Relaxed crystal structures

Ti2Cu (I4/mcm), relaxed in r2SCAN:
{"group": "I4/mcm", "cell": {"a": 6.218, "c": 4.817}, "sites": [["Cu", "4a", 0, 0, 0.25], ["Ti", "8h", 0.1546, 0.6546, 0]]}

Sc2Cu (I4/mcm), relaxed in r2SCAN:
{"group": "I4/mcm", "cell": {"a": 6.507, "c": 5.695}, "sites": [["Cu", "4a", 0, 0, 0.25], ["Sc", "8h", 0.1718, 0.6718, 0]]}
